Relaxed point defects in InGa3N4 (I-42m)

Each is one defect in a periodic cell, named by the atoms that it adds and removes. Nearby atoms may have rearranged, and its site needn't be the most stable one. Unless it was free, the lattice is the bulk crystal's, which may come from another functional.

Mg in place of one Ga atom (Ga29In10MgN40, charge -1), relaxed in r2SCAN:
80
Lattice="4.6292 0 9.2005 -9.2584 4.6292 0 -4.6292 -9.2584 0" pbc="T T T"
In -4.617 -9.239 0.013
Ga -6.953 -6.922 -0.001
In -4.64 -4.637 0.019
Ga -11.567 -2.324 0.003
Ga -2.315 -2.306 0.005
In -9.259 0.01 0.005
In -4.631 0.007 0
N -10.479 -5.881 1.214
N -5.936 -5.816 1.178
N -12.587 -3.43 1.179
N -8.042 -3.363 1.214
N -3.391 -3.378 1.217
N -10.5 -1.221 1.217
N -5.875 -1.232 1.215
N -1.239 -1.235 1.215
N -8.014 1.249 1.218
N -3.39 1.234 1.217
Mg -4.634 -6.939 2.301
Ga -11.564 -4.624 2.283
Ga -6.96 -4.622 2.281
Ga -2.315 -4.615 2.319
Ga -9.273 -2.301 2.302
Ga -4.642 -2.319 2.3
Ga 0.008 -2.295 2.301
Ga -6.946 0.005 2.302
Ga -2.317 -0.003 2.32
Ga -4.622 2.31 2.3
N -8.192 -5.701 3.385
N -3.508 -5.638 3.424
N -10.331 -3.548 3.387
N -5.722 -3.548 3.382
N -1.055 -3.53 3.383
N -8.186 -1.068 3.386
N -3.575 -1.09 3.384
N 1.089 -1.071 3.385
N -1.123 1.017 3.425
N -5.706 1.076 3.386
In -6.936 -6.95 4.585
In -2.324 -6.925 4.591
Ga -9.259 -4.622 4.601
Ga -4.618 -4.616 4.597
Ga 0 -4.618 4.605
In -6.947 -2.311 4.604
In -2.311 -2.307 4.599
Ga -4.63 0.002 4.602
Ga -0.014 -0.002 4.599
In -6.943 2.322 4.604
N -3.556 -8.182 5.814
N -5.712 -5.694 5.81
N -1.068 -5.696 5.826
N -8.187 -3.547 5.822
N -3.554 -3.531 5.827
N 1.078 -3.547 5.825
N -5.711 -1.066 5.821
N -1.073 -1.083 5.836
N -3.563 1.08 5.821
N -5.705 3.561 5.822
Ga -4.638 -6.938 6.884
Ga -0.002 -6.938 6.91
Ga -6.945 -4.626 6.9
Ga -2.318 -4.622 6.9
Ga -4.628 -2.303 6.9
Ga -0.001 -2.314 6.912
Ga -6.948 0.003 6.911
Ga -2.318 0.005 6.896
Ga 2.312 0.01 6.902
Ga -4.63 2.32 6.902
N -1.245 -8.015 7.985
N -3.407 -5.866 7.961
N -5.858 -3.384 7.966
N -1.241 -3.384 7.986
N -8.016 -1.236 7.988
N -3.393 -1.226 7.984
N 1.24 -1.234 7.985
N -5.871 1.246 7.985
N -1.241 1.241 7.976
N -3.391 3.389 7.979
In -4.63 -4.624 9.195
Ga -2.321 -2.307 9.199
Ga -2.311 2.322 9.198

Mg in place of one Ga atom (Ga29In10MgN40, charge +1), loosely relaxed in r2SCAN:
80
Lattice="4.6292 0 9.2005 -9.2584 4.6292 0 -4.6292 -9.2584 0" pbc="T T T"
In -4.647 -0.007 0.006
In -0.025 0.011 0.001
Ga -2.26 -2.379 0.072
Ga -6.984 2.358 0.062
N -5.891 -5.813 1.138
N -10.467 -5.833 1.188
N -12.653 -3.368 1.188
N -8.027 -3.378 1.193
N -5.858 -1.262 1.23
N -10.488 -1.244 1.215
N -1.223 -1.249 1.239
N -8.019 1.193 1.21
N -3.419 1.263 1.17
N -3.382 -3.431 1.26
Ga -4.67 -6.903 2.218
Ga -11.556 -4.63 2.247
Ga -2.336 0.041 2.234
Ga -2.304 -4.657 2.313
Ga -6.956 -4.619 2.279
Ga -9.257 -2.315 2.302
Ga -4.625 -2.333 2.309
Ga -6.931 -0.013 2.304
Ga -9.224 2.285 2.27
Ga -4.634 2.33 2.278
N -1.164 1.186 3.23
N -8.084 3.47 3.248
N -8.199 -5.682 3.366
N -3.576 -5.736 3.395
N -10.355 -3.568 3.397
N -5.706 -3.564 3.383
N -1.05 -3.556 3.402
N -8.18 -1.088 3.388
N -3.526 -1.049 3.382
N -5.682 1.068 3.365
Mg -0.005 0.013 4.253
In -2.314 -2.316 4.536
In -2.327 -6.961 4.568
In -6.941 -6.925 4.56
Ga -9.268 -4.647 4.612
Ga -4.639 -4.629 4.602
In -6.94 -2.323 4.608
Ga -9.244 -0.02 4.61
Ga -4.618 0.023 4.602
In -6.94 2.311 4.565
N -5.704 -5.705 5.823
N -1.105 -5.743 5.809
N -8.188 -3.564 5.814
N -3.523 -3.519 5.793
N 1.074 -3.549 5.816
N -5.694 -1.064 5.801
N -3.529 1.095 5.813
N -5.726 3.537 5.827
N -0.574 -0.577 6.107
N 0.59 0.587 6.113
Ga -6.954 -4.626 6.909
Ga -2.311 -4.622 6.877
Ga -9.265 -2.341 6.894
Ga -4.615 -2.286 6.878
Ga -6.933 -0.004 6.892
Ga -4.627 2.312 6.913
Ga -4.739 -6.969 6.966
Ga 0.111 -2.284 6.958
Ga 2.282 -0.125 6.982
Ga -2.279 0.12 6.958
N -1.289 -8.037 7.939
N -3.399 -5.886 7.906
N -1.228 -3.352 7.921
N -3.326 -1.231 7.924
N -5.85 -3.368 7.954
N -8.026 -1.243 7.957
N -5.849 1.208 7.99
N -3.407 3.406 7.995
N 1.289 -1.315 8.131
N -1.294 1.297 8.11
Ga -2.337 -6.935 9.163
In -4.615 -4.622 9.158
In 0.015 -4.599 9.16
Ga -6.94 -2.308 9.18
Ga -2.298 -2.308 9.188
In -4.598 -0.035 9.179
